Relaxed surfaces of NbTa2C3 (P63/mmc)

Miller indices refer to the conventional cell with roughly a = 3.1 Å, c = 15.9 Å. A slab's termination, or an adsorbate's site, needn't be the most stable one. Unless it was free, the lattice is the bulk crystal's, which may come from another functional.

A (10-10) slab (24 C, 8 Nb and 16 Ta atoms), relaxed in r2SCAN:
48
Lattice="3.1386 0 0 0 15.6734 0 0 0 28.4907" pbc="T T F"
Nb 0 11.755 7.759
C 1.569 10.353 8.371
C 1.569 13.157 8.371
Ta 0 9.199 9.405
Ta 0 14.311 9.405
C 1.569 0 10.156
C 1.569 7.837 10.156
Nb 1.569 11.755 10.231
C 0 10.379 11.089
C 0 13.131 11.089
Ta 0 1.191 11.181
Ta 0 6.645 11.181
C 1.569 2.533 11.89
C 1.569 5.304 11.89
Ta 1.569 9.182 12.078
Ta 1.569 14.328 12.078
Nb 0 3.918 12.739
C 0 -0.001 12.867
C 0 7.838 12.867
Nb 0 11.755 12.958
Ta 1.569 1.288 13.811
Ta 1.569 6.549 13.811
C 1.569 10.424 13.87
C 1.569 13.087 13.87
C 0 2.587 14.621
C 0 5.25 14.621
Ta 0 9.125 14.68
Ta 0 14.385 14.68
Nb 1.569 3.918 15.533
C 1.569 0.001 15.624
C 1.569 7.836 15.624
Nb 1.569 11.755 15.752
Ta 0 1.345 16.413
Ta 0 6.491 16.413
C 0 10.369 16.601
C 0 13.141 16.601
Ta 1.569 9.028 17.309
Ta 1.569 14.482 17.309
C 1.569 2.542 17.402
C 1.569 5.294 17.402
C 0 0 18.335
Nb 0 3.918 18.26
C 0 7.836 18.335
Ta 1.569 1.362 19.086
Ta 1.569 6.475 19.086
C 0 2.516 20.12
C 0 5.321 20.12
Nb 1.569 3.918 20.732

A (10-12) slab (24 C, 8 Nb and 16 Ta atoms), relaxed in r2SCAN:
48
Lattice="3.1386 0 0 0 16.5894 0 0 0 27.7062" pbc="T T F"
C 1.569 11.783 7.712
Ta 0 12.688 8.743
Nb 1.569 10.119 8.879
C 0 8.517 9.067
Ta 1.569 7.148 9.706
C 1.569 13.868 9.94
C 0 5.593 10.004
C 0 11.121 10.084
Ta 1.569 4.13 10.574
C 0 2.546 10.799
Ta 0 14.755 11.149
Nb 1.569 1.146 11.376
Nb 0 9.317 11.352
Ta 1.569 12.011 11.362
C 1.569 7.72 11.701
Ta 0 6.269 12.266
C 1.569 4.726 12.537
C 0 13.054 12.516
C 1.569 15.723 12.453
C 1.569 10.292 12.663
Ta 0 3.218 13.032
C 1.569 1.699 13.388
Ta 1.569 13.997 13.744
Nb 0 0.086 13.798
Nb 1.569 8.486 13.909
Ta 0 11.166 13.963
C 0 6.873 14.318
Ta 1.569 5.355 14.675
C 0 14.871 15.043
C 0 3.847 15.17
C 1.569 12.109 15.191
C 0 9.44 15.253
Ta 1.569 2.304 15.44
C 0 0.853 16.005
Nb 0 7.426 16.33
Ta 0 13.152 16.344
Nb 1.569 15.845 16.354
Ta 1.569 10.408 16.557
C 1.569 6.026 16.907
Ta 0 4.443 17.132
C 1.569 14.042 17.623
C 1.569 2.98 17.702
C 0 11.294 17.766
Ta 0 1.424 18
C 1.569 0.056 18.639
Nb 0 15.044 18.827
Ta 1.569 12.475 18.963
C 0 13.38 19.994

A (10-16) slab (36 C, 12 Nb and 24 Ta atoms), relaxed in r2SCAN:
72
Lattice="3.1386 0 0 0 22.6193 0 0 0 26.2007" pbc="T T F"
Nb 0 2.708 7.7
C 1.569 4.222 7.682
C 0 0.448 7.75
Ta 0 5.792 8.182
C 1.569 7.4 8.314
Ta 0 21.041 8.259
C 0 18.656 8.426
Ta 0 8.961 8.756
C 1.569 10.493 8.881
Ta 0 16.529 8.868
C 0 14.31 9.045
Nb 1.569 0.723 9.349
Nb 0 12.087 9.409
C 1.569 21.13 9.618
C 0 2.352 9.73
Ta 1.569 18.943 9.844
Ta 1.569 3.878 9.964
C 0 5.459 10.234
C 1.569 16.735 10.259
Ta 1.569 14.495 10.462
Ta 1.569 6.984 10.582
C 0 8.551 10.775
C 1.569 12.345 10.926
Nb 1.569 10.13 11.201
Nb 0 21.374 11.284
C 0 19.15 11.516
C 1.569 0.366 11.62
Ta 0 1.907 11.818
Ta 0 17.007 11.822
C 1.569 3.46 12.164
C 0 14.767 12.176
Ta 0 5.034 12.414
Ta 0 12.567 12.438
C 1.569 6.571 12.715
C 0 10.408 12.822
Nb 0 8.173 13.05
Nb 1.569 19.428 13.151
C 1.569 17.192 13.379
C 0 21.03 13.486
Ta 1.569 15.033 13.762
Ta 1.569 22.566 13.787
C 0 1.521 14.037
C 1.569 12.833 14.025
Ta 1.569 3.074 14.382
Ta 1.569 10.593 14.378
C 0 4.615 14.581
C 1.569 8.45 14.685
Nb 1.569 6.227 14.917
Nb 0 17.47 15
C 0 15.255 15.275
C 1.569 19.049 15.425
Ta 0 20.616 15.619
Ta 0 13.105 15.739
C 0 10.865 15.942
C 1.569 22.141 15.967
Ta 0 1.103 16.237
Ta 0 8.658 16.357
C 1.569 2.629 16.47
C 0 6.47 16.582
Nb 1.569 15.513 16.792
Nb 0 4.258 16.851
C 1.569 13.29 17.156
Ta 1.569 11.071 17.333
C 0 17.107 17.32
Ta 1.569 18.64 17.445
C 1.569 8.944 17.775
Ta 1.569 6.559 17.942
C 0 20.2 17.887
Ta 1.569 21.809 18.019
C 0 0.759 18.519
Nb 1.569 2.273 18.501
C 1.569 4.533 18.45

A (10-14) slab (30 C, 10 Nb and 20 Ta atoms), relaxed in r2SCAN:
60
Lattice="3.1386 0 0 0 19.0753 0 0 0 25.3197" pbc="T T F"
Ta 1.569 0.439 7.642
C 0 14.627 7.57
C 1.569 4.835 8.103
C 1.569 11.094 8.111
C 1.569 7.998 8.181
C 1.569 17.602 8.219
Nb 0 3.346 8.329
Ta 0 6.411 8.328
Ta 0 9.606 8.313
Nb 0 12.739 8.329
Ta 1.569 15.394 8.665
C 0 1.066 8.848
C 1.569 13.363 9.719
Ta 0 18.012 9.698
Nb 1.569 1.641 10.412
Ta 1.569 4.864 10.413
C 0 6.447 10.436
C 0 9.573 10.387
C 0 15.961 10.383
C 0 3.292 10.451
Ta 1.569 8.005 10.47
Nb 1.569 11.203 10.497
Ta 0 13.899 11.122
C 1.569 18.581 11.158
Ta 1.569 16.53 11.93
C 0 11.836 11.966
Ta 0 3.332 12.634
Nb 0 0.101 12.662
C 1.569 1.75 12.667
C 1.569 4.89 12.66
Ta 0 6.448 12.686
C 1.569 8.029 12.652
Nb 0 9.679 12.658
C 1.569 14.427 12.66
Ta 1.569 12.325 13.39
C 0 17.018 13.353
C 1.569 10.274 14.162
Ta 0 14.956 14.197
Ta 1.569 1.775 14.85
Nb 1.569 17.652 14.823
C 0 0.206 14.933
C 0 3.333 14.884
Ta 1.569 4.915 14.907
C 0 6.488 14.869
Nb 1.569 8.138 14.907
C 0 12.894 14.936
Ta 0 10.843 15.622
C 1.569 15.492 15.601
C 0 8.714 16.472
Ta 1.569 13.461 16.655
Ta 0 0.174 17.007
Ta 0 3.368 16.992
Nb 0 6.433 16.991
Nb 0 16.116 16.991
C 1.569 1.782 17.139
C 1.569 11.253 17.1
C 1.569 4.945 17.217
C 1.569 17.761 17.209
Ta 1.569 9.341 17.678
C 0 14.228 17.75

A (10-11) slab (24 C, 8 Nb and 16 Ta atoms), relaxed in r2SCAN with the first 24 atoms held:
48
Lattice="3.1386 0 0 1.5693 15.9073 0 0 0 28.5051" pbc="T T F"
Ta 1.569 5.348 11.681
Nb 3.139 10.653 11.682
C 3.139 1.284 11.896
C 1.569 9.16 12.342
C 3.139 3.96 12.36
C 3.139 14.514 12.351
C 1.569 11.837 12.806
Nb 1.569 2.467 13.021
Ta 3.139 7.772 13.021
Ta 1.569 15.648 13.467
C 1.569 6.328 13.69
Ta 3.139 12.915 13.913
Ta 3.139 4.884 14.359
Nb 1.569 10.189 14.36
C 1.569 0.82 14.574
C 1.569 3.496 15.038
C 3.139 8.696 15.02
C 1.569 14.05 15.029
C 3.139 11.372 15.484
Nb 3.139 2.003 15.699
Ta 1.569 7.308 15.699
Ta 3.139 15.184 16.146
C 3.139 5.864 16.368
Ta 1.569 12.451 16.591
C 1.569 12.617 7.749
Ta 3.139 13.684 8.639
Nb 1.569 11.127 9.13
C 3.139 9.54 9.569
C 1.569 14.999 9.682
C 3.139 12.289 10.165
Ta 1.569 8.293 10.422
Ta 1.569 0.091 10.881
C 3.139 6.746 10.939
Ta 1.569 13.349 11.285
Nb 3.139 9.585 16.943
Ta 1.569 4.435 16.962
C 3.139 0.327 17.287
C 3.139 3.066 17.741
C 1.569 8.313 17.763
C 3.139 13.523 17.757
Ta 3.139 6.788 18.245
Nb 1.569 1.547 18.359
Ta 1.569 14.763 18.73
C 1.569 5.445 19.07
Ta 3.139 3.967 19.585
C 3.139 15.75 19.943
C 1.569 2.635 20.404
Nb 3.139 1.137 20.769

A (20-23) slab (48 C, 16 Nb and 32 Ta atoms), relaxed in r2SCAN with the first 49 atoms held:
96
Lattice="3.1386 0 0 1.5693 32.39 0 0 0 28.9036" pbc="T T F"
C 1.569 22.069 11.821
C 1.569 8.465 12.027
Nb 1.569 1.739 12.15
C 1.569 16.506 12.247
Ta 3.139 20.574 12.369
Ta 1.569 31.375 12.37
C 3.139 13.8 12.479
Ta 3.139 7.026 12.589
Ta 3.139 28.615 12.588
C 1.569 11.094 12.711
Nb 1.569 25.861 12.808
C 1.569 19.135 12.93
C 1.569 5.531 13.137
C 3.139 24.318 13.343
Nb 3.139 17.592 13.465
C 3.139 32.359 13.562
Ta 3.139 4.037 13.684
Ta 1.569 14.838 13.685
C 1.569 29.653 13.794
Ta 3.139 12.077 13.903
Ta 1.569 22.879 13.904
C 3.139 26.947 14.026
Nb 1.569 9.323 14.123
C 1.569 2.597 14.246
C 3.139 21.384 14.452
C 3.139 7.781 14.658
Nb 3.139 1.055 14.781
C 3.139 15.821 14.877
Ta 1.569 19.89 14.999
Ta 3.139 30.691 15
C 1.569 13.116 15.109
Ta 1.569 6.341 15.22
Ta 1.569 27.93 15.218
C 3.139 10.41 15.342
Nb 3.139 25.176 15.438
C 3.139 18.45 15.561
C 3.139 4.847 15.767
C 1.569 23.634 15.973
Nb 1.569 16.908 16.096
C 1.569 31.674 16.192
Ta 1.569 3.353 16.315
Ta 3.139 14.154 16.316
C 3.139 28.968 16.425
Ta 1.569 11.393 16.534
Ta 3.139 22.194 16.535
C 1.569 26.263 16.657
Nb 3.139 8.639 16.754
C 3.139 1.913 16.876
C 1.569 20.7 17.082
C 1.569 12.255 7.733
Nb 1.569 27.134 7.825
C 3.139 25.609 8.068
Ta 3.139 13.225 8.698
Ta 1.569 24.216 8.773
C 3.139 28.356 8.756
Nb 1.569 10.657 9
C 3.139 22.698 9.166
C 3.139 9.05 9.308
C 1.569 14.49 9.837
Ta 1.569 21.29 9.879
Ta 1.569 29.239 10.045
Ta 1.569 7.734 10.053
C 3.139 11.732 10.125
C 3.139 19.727 10.238
Nb 3.139 26.529 10.194
C 3.139 6.177 10.483
C 1.569 24.966 10.683
Ta 3.139 15.426 11.022
Nb 1.569 18.389 10.953
C 3.139 30.386 11.121
Ta 1.569 4.738 11.189
Ta 1.569 12.725 11.322
Ta 3.139 23.534 11.347
C 1.569 27.657 11.365
C 3.139 3.161 11.512
Nb 3.139 10.001 11.521
Nb 1.569 0.383 17.383
C 1.569 7.215 17.392
C 1.569 15.155 17.486
Ta 3.139 19.137 17.54
Ta 1.569 30.047 17.585
Ta 3.139 5.639 17.716
C 3.139 12.404 17.742
Ta 3.139 27.369 17.768
C 1.569 17.84 18.295
C 1.569 4.198 18.419
Nb 3.139 16.219 18.61
C 3.139 31.018 18.779
Ta 3.139 2.634 18.855
Ta 1.569 13.639 18.902
C 1.569 28.27 19.045
C 1.569 1.32 19.596
C 3.139 14.615 19.871
Nb 1.569 32.089 19.902
Ta 3.139 29.501 20.19
C 1.569 30.495 21.158

A (20-21) slab (48 C, 16 Nb and 32 Ta atoms), relaxed in r2SCAN with the first 54 atoms held:
96
Lattice="3.1386 0 0 1.5693 31.4644 0 0 0 29.4509" pbc="T T F"
Ta 1.569 8.72 11.738
C 1.569 30.995 11.85
Ta 3.139 21.805 11.963
Nb 3.139 3.434 12.189
Ta 1.569 13.92 12.189
C 3.139 25.66 12.297
C 3.139 7.338 12.527
C 1.569 17.774 12.523
C 3.139 28.366 12.532
C 1.569 20.48 12.758
Ta 1.569 0.756 12.866
Nb 3.139 11.241 12.866
Ta 1.569 24.334 13.092
C 3.139 15.145 13.204
Ta 1.569 5.956 13.317
Nb 3.139 19.049 13.543
Ta 1.569 29.535 13.543
C 1.569 9.81 13.651
C 3.139 1.924 13.877
C 1.569 12.516 13.886
C 3.139 22.953 13.881
C 3.139 4.631 14.112
Ta 1.569 16.37 14.22
Nb 3.139 26.856 14.22
Ta 3.139 8.485 14.446
C 3.139 30.76 14.558
Ta 1.569 21.571 14.671
Nb 1.569 3.199 14.897
Ta 3.139 13.685 14.897
C 1.569 25.425 15.005
C 1.569 7.103 15.235
C 3.139 17.539 15.231
C 1.569 28.131 15.24
C 3.139 20.245 15.466
Ta 3.139 0.521 15.574
Nb 1.569 11.007 15.574
Ta 3.139 24.1 15.8
C 1.569 14.91 15.912
Ta 3.139 5.721 16.025
Nb 1.569 18.814 16.251
Ta 3.139 29.3 16.251
C 3.139 9.575 16.359
C 1.569 1.69 16.585
C 3.139 12.281 16.594
C 1.569 22.718 16.589
C 1.569 4.396 16.82
Ta 3.139 16.136 16.928
Nb 1.569 26.621 16.928
Ta 1.569 8.25 17.154
C 1.569 30.525 17.266
Ta 3.139 21.336 17.379
Nb 3.139 2.964 17.605
Ta 1.569 13.45 17.605
C 3.139 25.19 17.713
Nb 3.139 11.672 7.727
C 1.569 10.205 8.206
C 1.569 13.031 8.445
Ta 3.139 8.942 9.125
Nb 3.139 27.293 9.089
Ta 3.139 14.115 9.571
C 1.569 25.835 9.575
C 1.569 7.506 9.783
C 1.569 28.649 9.811
Nb 1.569 11.462 10.165
C 1.569 15.427 10.455
Ta 3.139 24.582 10.5
Ta 3.139 6.228 10.738
C 3.139 10.009 10.89
Ta 3.139 29.705 10.949
C 3.139 12.778 11.134
C 1.569 23.118 11.089
C 1.569 4.73 11.33
Nb 1.569 27.077 11.534
Ta 3.139 16.51 11.616
C 3.139 6.92 18.009
C 1.569 17.262 17.988
C 3.139 27.922 17.99
Ta 1.569 0.318 18.232
C 1.569 20.03 18.224
Ta 1.569 23.791 18.388
Ta 1.569 5.431 18.655
C 3.139 14.585 18.7
Ta 1.569 29.182 18.87
Nb 3.139 18.569 18.954
C 3.139 1.471 19.258
C 3.139 22.525 19.346
C 3.139 4.26 19.617
Ta 1.569 15.918 19.553
Ta 1.569 21.083 19.993
C 3.139 30.287 19.979
Nb 1.569 2.722 20.188
C 3.139 17.006 20.674
Ta 3.139 0.22 20.901
C 3.139 19.826 20.917
Nb 1.569 18.365 21.396
C 1.569 1.361 21.696

A (10-15) slab (30 C, 10 Nb and 20 Ta atoms), relaxed in r2SCAN with the first 22 atoms held:
60
Lattice="3.1386 0 0 1.5693 20.7452 0 0 0 25.1665" pbc="T T F"
C 3.139 2.799 10.734
Ta 1.569 4.339 10.87
C 3.139 5.921 11.042
C 3.139 19.712 11.008
C 1.569 12.875 11.076
Ta 1.569 7.503 11.215
C 3.139 9.042 11.35
Nb 1.569 10.662 11.556
Ta 3.139 17.579 11.557
C 3.139 15.403 12.069
Ta 3.139 13.227 12.581
Nb 1.569 20.144 12.582
C 1.569 1.019 12.788
Ta 3.139 2.558 12.923
C 1.569 4.14 13.096
C 3.139 11.094 13.13
C 1.569 17.931 13.062
Ta 3.139 5.722 13.269
C 1.569 7.262 13.404
Nb 3.139 8.881 13.609
Ta 1.569 15.798 13.611
C 1.569 13.622 14.123
Ta 1.569 0.191 7.611
C 3.139 18.952 7.995
Nb 3.139 3.07 8.627
C 1.569 4.572 8.563
Ta 3.139 16.785 8.65
C 3.139 0.746 8.862
Ta 3.139 6.117 8.943
C 1.569 7.729 8.937
C 3.139 14.648 9.004
C 1.569 10.839 9.228
Ta 3.139 9.3 9.262
Ta 1.569 19.296 9.496
Nb 3.139 12.478 9.592
C 1.569 17.162 10.011
Ta 1.569 14.973 10.441
Nb 1.569 1.166 10.499
Nb 3.139 18.406 14.6
Ta 1.569 11.497 14.733
C 1.569 19.994 14.877
Ta 1.569 0.797 14.972
C 3.139 2.345 15.149
C 3.139 16.157 15.085
C 1.569 9.306 15.206
Ta 1.569 3.936 15.323
C 3.139 5.467 15.409
Nb 1.569 7.112 15.697
Ta 3.139 13.981 15.92
C 3.139 11.771 16.144
Ta 3.139 9.536 16.539
Nb 1.569 16.611 16.54
Ta 1.569 19.739 16.937
C 3.139 18.236 16.961
C 1.569 14.656 17.082
C 1.569 0.598 17.248
Ta 3.139 2.192 17.242
C 3.139 7.54 17.221
Nb 3.139 5.279 17.483
C 1.569 3.792 17.623
